Relaxed structures: amorphous Al56Si29Zr15 oxynitride with 33% N

A learned potential made each cell by melting and quenching, and DFT then relaxed it at 0 K.

A cell of the glass, with its volume free (Al23N19O40Si11Zr6), relaxed in r2SCAN+rVV10:
99
Lattice="10.5184 0 0 0 10.5184 0 0 0 10.5184" pbc="T T T"
O 0.09 0.758 0.145
O 5.03 10.176 0.169
N 2.168 6.81 0.253
Al 6.258 2.606 0.437
Al 4.951 5.306 0.366
Al 9.153 1.493 0.809
O 3.426 4.551 0.779
O 7.347 1.286 0.947
O 2.348 1.198 1.014
Al 3.645 0.102 1.137
O 8.173 5.353 1.104
Si 2.184 5.414 1.296
Al 9.357 8.491 1.329
Al 6.135 0.112 1.537
Al 9.51 4.175 1.585
O 0.548 8.376 1.641
O 0.668 4.895 1.667
O 5.508 6.321 1.68
Si 2.059 7.807 1.692
O 5.594 3.067 2.02
N 9.336 10.237 1.975
N 2.884 9.24 2.061
Zr 0.891 0.028 2.155
O 9.67 2.49 2.209
Al 7.218 6.362 2.185
O 8.508 7.497 2.512
N 4.685 0.682 2.606
O 6.87 9.54 2.617
N 2.342 6.425 2.754
Si 4.638 2.347 3.145
Si 8.232 10.19 3.207
O 3.228 3.109 3.301
O 9.324 4.697 3.357
Al 0.433 5.617 3.49
O 1.003 1.378 3.65
Al 3.829 9.794 3.623
Zr 4.478 6.544 3.656
O 8.079 1.209 3.763
O 6.642 6.413 3.864
Zr 9.992 2.704 4.157
O 0.962 9.416 4.257
O 10.341 7.01 4.428
O 0.939 4.221 4.485
N 4.385 8.31 4.531
O 8.569 9.346 4.605
N 5.252 2.463 4.829
Al 2.595 3.773 4.783
Zr 8.289 7.063 4.83
O 3.21 0.402 4.89
Al 6.939 1.731 4.974
Al 1.422 0.347 5.178
N 3.793 5.229 5.178
N 6.237 0.128 5.602
Al 0.704 8.212 5.564
O 6.649 4.738 5.728
O 0.026 1.286 5.813
Al 4.553 0.942 5.924
N 8.383 2.604 5.873
Al 5.068 4.049 5.855
Si 7.619 9.759 5.957
O 9.034 5.361 6.114
Al 5.25 8.75 6.121
O 2.502 2.931 6.313
O 1.522 6.736 6.3
N 7.114 8.173 6.308
Si 7.946 4.163 6.434
Al 3.229 6.316 6.578
O 1.595 9.619 6.641
Si 9.32 1.438 6.886
O 9.844 7.775 6.891
Al 10.455 6.068 7.059
O 4.679 7.272 7.071
N 8.582 10.448 7.191
N 4.299 10.154 7.345
N 4.664 3.682 7.595
Al 2.822 3.6 7.935
Si 2.701 9.697 7.863
O 7.443 3.837 7.98
O 9.847 2.227 8.148
O 2.754 5.566 8.204
Zr 8.444 8.553 8.312
N 10.111 5.059 8.527
Al 5.786 7.354 8.46
O 2.7 8.191 8.532
Si 5.9 3.31 8.621
O 7.385 6.662 8.64
O 6.381 9.022 8.789
Al 5.418 0.024 8.927
O 2.344 0.185 9.045
Si 10.479 3.469 9.076
N 1.609 3.073 9.212
N 5.871 1.762 9.271
Si 2.968 6.805 9.304
Zr 8.23 5.042 9.604
O 4.614 6.649 9.646
Al 1.563 1.423 9.965
N 6.173 4.238 10.074
O 9.034 8.334 10.147
N 9.334 3.311 10.401

A cell of the glass, with its volume free (Al23N19O40Si11Zr6), relaxed in r2SCAN+rVV10:
99
Lattice="10.4865 0 0 0 10.4865 0 0 0 10.4865" pbc="T T T"
Al 2.527 4.16 0.22
O 7.896 8.014 0.188
N 1.608 0.945 0.545
O 6.555 2.621 0.595
Si 9.473 7.655 0.606
N 2.795 7.71 0.675
O 9.167 1.204 0.812
Al 5.286 4.353 0.759
O 3.703 5.352 0.884
O 4.224 10.39 0.954
O 6.953 10.195 1.207
O 6.413 5.841 1.343
Zr 2.153 9.461 1.262
O 10.22 4.391 1.415
O 2.349 3.231 1.673
Si 1.791 1.794 2.126
Al 3.13 6.553 2.066
Si 6.55 2.581 2.238
N 9.94 7.173 2.169
Al 9.249 1.714 2.501
O 5.3 3.681 2.473
Al 4.462 0.384 2.662
N 8.042 3.016 2.775
Al 10.367 5.418 2.766
Si 6.239 6.505 2.832
O 0.393 1.81 2.91
O 5.955 1.25 2.971
O 7.156 7.794 3.011
Zr 7.111 9.748 3.006
N 1.437 9.088 3.108
N 2.846 0.932 3.199
N 1.641 6.165 3.252
N 4.565 6.626 3.302
Si 0.616 7.675 3.37
O 5.145 9.473 3.604
O 8.645 0.426 3.715
O 6.769 5.393 3.912
Al 5.229 4.433 4.146
Al 7.941 3.988 4.286
Al 2.091 10.189 4.4
O 1.335 3.646 4.53
N 9.538 5.051 4.522
Al 4.486 8.074 4.507
Al 2.303 5.169 4.684
O 10.471 7.726 4.86
O 6.382 3.356 5.028
O 3.743 4.178 5.003
O 9.19 2.7 5.272
O 3.224 9.101 5.307
Al 8.646 1.054 5.355
Si 10.417 3.785 5.38
Al 9.335 6.634 5.522
O 1.331 0.709 5.711
O 7.845 7.436 5.827
O 4.367 1.28 6.048
Zr 2.568 2.376 6.046
N 5.133 7.418 6.153
Al 5.801 2.304 6.295
O 2.214 5.989 6.311
O 7.173 1.198 6.364
O 9.285 10.398 6.513
N 0.661 3.751 6.893
Si 6.669 7.685 6.884
Al 3.625 6.786 7.042
Zr 4.458 9.715 7.094
O 9.728 5.956 7.204
Al 0.404 0.294 7.251
O 5.351 3.51 7.473
Al 7.841 0.063 7.623
N 6.535 9.222 7.601
Al 1.024 5.419 7.745
N 2.364 1.983 8.001
O 1.328 9.526 8.016
O 7.302 6.723 8.223
O 3.557 8.157 8.152
O 9.505 8.266 8.231
Si 8.953 6.749 8.415
Al 0.694 2.759 8.457
O 3.918 5.681 8.453
N 10.17 1.252 8.659
Si 4.853 4.307 8.745
O 1.287 6.946 8.673
N 4.623 0.194 8.822
Si 0.577 8.393 8.856
O 7.43 0.717 9.202
N 1.039 4.322 9.526
Zr 3.336 1.426 9.711
O 8.875 3.569 9.716
O 6.049 4.977 9.664
Al 3.719 7.234 9.687
N 4.08 3.371 9.944
N 9.353 6.189 9.99
O 5.408 7.714 10.021
Zr 6.027 9.721 9.98
Al 8.068 2.075 10.159
Al 6.797 6.607 10.195
Al 10.445 0.456 10.279
Si 9.978 4.589 10.324
N 0.134 8.948 10.476

A cell of the glass, with its volume free (Al23N19O40Si11Zr6), relaxed in r2SCAN+rVV10:
99
Lattice="10.4507 0 0 0 10.4507 0 0 0 10.4507" pbc="T T T"
N 9.047 2.689 0.09
N 9.122 5.474 0.052
O 5.703 9.483 0.311
O 5.319 1.696 0.401
Al 5.319 4.995 0.679
O 1.03 9.087 0.806
Si 1.711 1.299 0.862
O 6.959 4.4 0.87
O 5.474 6.74 1.032
Si 0.681 7.452 1.003
N 3.065 0.287 1.118
Zr 7.94 6.841 1.109
O 3.926 4.136 1.186
N 8.299 10.435 1.296
O 0.254 0.859 1.473
Al 9.105 1.709 1.562
N 9.61 7.741 1.739
O 2.194 2.432 1.916
Al 9.978 9.617 1.863
Al 6.651 9.76 1.868
N 1.904 7.089 2.133
Zr 4.355 1.801 2.308
Al 2.569 4.098 2.278
Zr 2.421 9.136 2.427
O 6.895 8.133 2.484
O 5.569 0.25 2.894
O 9.337 2.698 2.976
Al 5.456 7.2 3.001
O 4.184 8.47 3.074
O 5.503 5.502 3.316
N 1.115 4.608 3.389
N 0.713 9.722 3.605
O 3.594 3.446 3.658
Al 1.398 6.387 3.698
O 3.273 0.423 3.853
Si 10.338 3.46 3.964
O 5.955 2.758 4.19
O 8.474 9.142 4.42
Al 4.728 9.636 4.394
Al 1.603 0.68 4.455
Al 5.661 4.457 4.687
Al 10.122 8.708 4.73
N 0.981 2.408 4.804
O 0.189 7.01 4.812
O 5.587 7.805 4.838
O 2.821 6.324 4.885
Zr 2.505 4.147 5.155
O 9.463 4.132 5.181
O 6.223 10.364 5.324
Al 6.081 1.679 5.513
Si 7.606 9.505 5.715
N 6.809 5.518 5.871
O 3.688 9.231 5.941
Si 6.238 7.105 6.192
Al 3.475 7.458 6.174
O 1.588 0.441 6.306
N 4.445 4.19 6.262
O 4.377 1.405 6.351
O 8.491 0.186 6.486
O 10.35 8.722 6.534
Al 0.838 2.049 6.578
O 7.338 2.43 6.571
O 1.196 5.117 6.641
Al 0.487 6.885 6.594
Zr 8.329 4.61 6.741
N 7.364 8.232 6.796
Si 4.047 2.794 7.147
Al 3.176 10.403 7.206
N 2.325 2.927 7.285
N 4.904 7.012 7.305
O 2.075 7.41 7.284
Si 8.189 1.389 7.559
Al 0.199 10.087 7.668
N 9.931 1.707 7.787
Al 4.68 5.273 7.849
N 9.518 6.343 7.763
Si 1.854 4.429 7.979
Al 8.591 7.97 8.152
O 1.843 9.76 8.406
O 5.003 2.809 8.475
O 7.872 4.042 8.631
O 3.092 5.139 8.635
O 4.356 0.349 8.728
N 7.15 0.868 8.837
O 9.384 9.509 8.816
Al 2.052 8.055 8.948
O 0.528 4.29 8.969
Si 5.593 1.472 9.26
Si 10.182 5.84 9.291
Al 10.387 2.552 9.391
O 5.526 5.478 9.379
Zr 5.527 7.543 9.541
O 1.464 1.873 9.845
N 0.889 6.935 9.83
N 7.569 7.981 9.764
O 3.597 8.34 9.757
Al 7.959 9.927 9.921
Si 8.17 4.076 10.258
Al 4.069 9.976 10.295
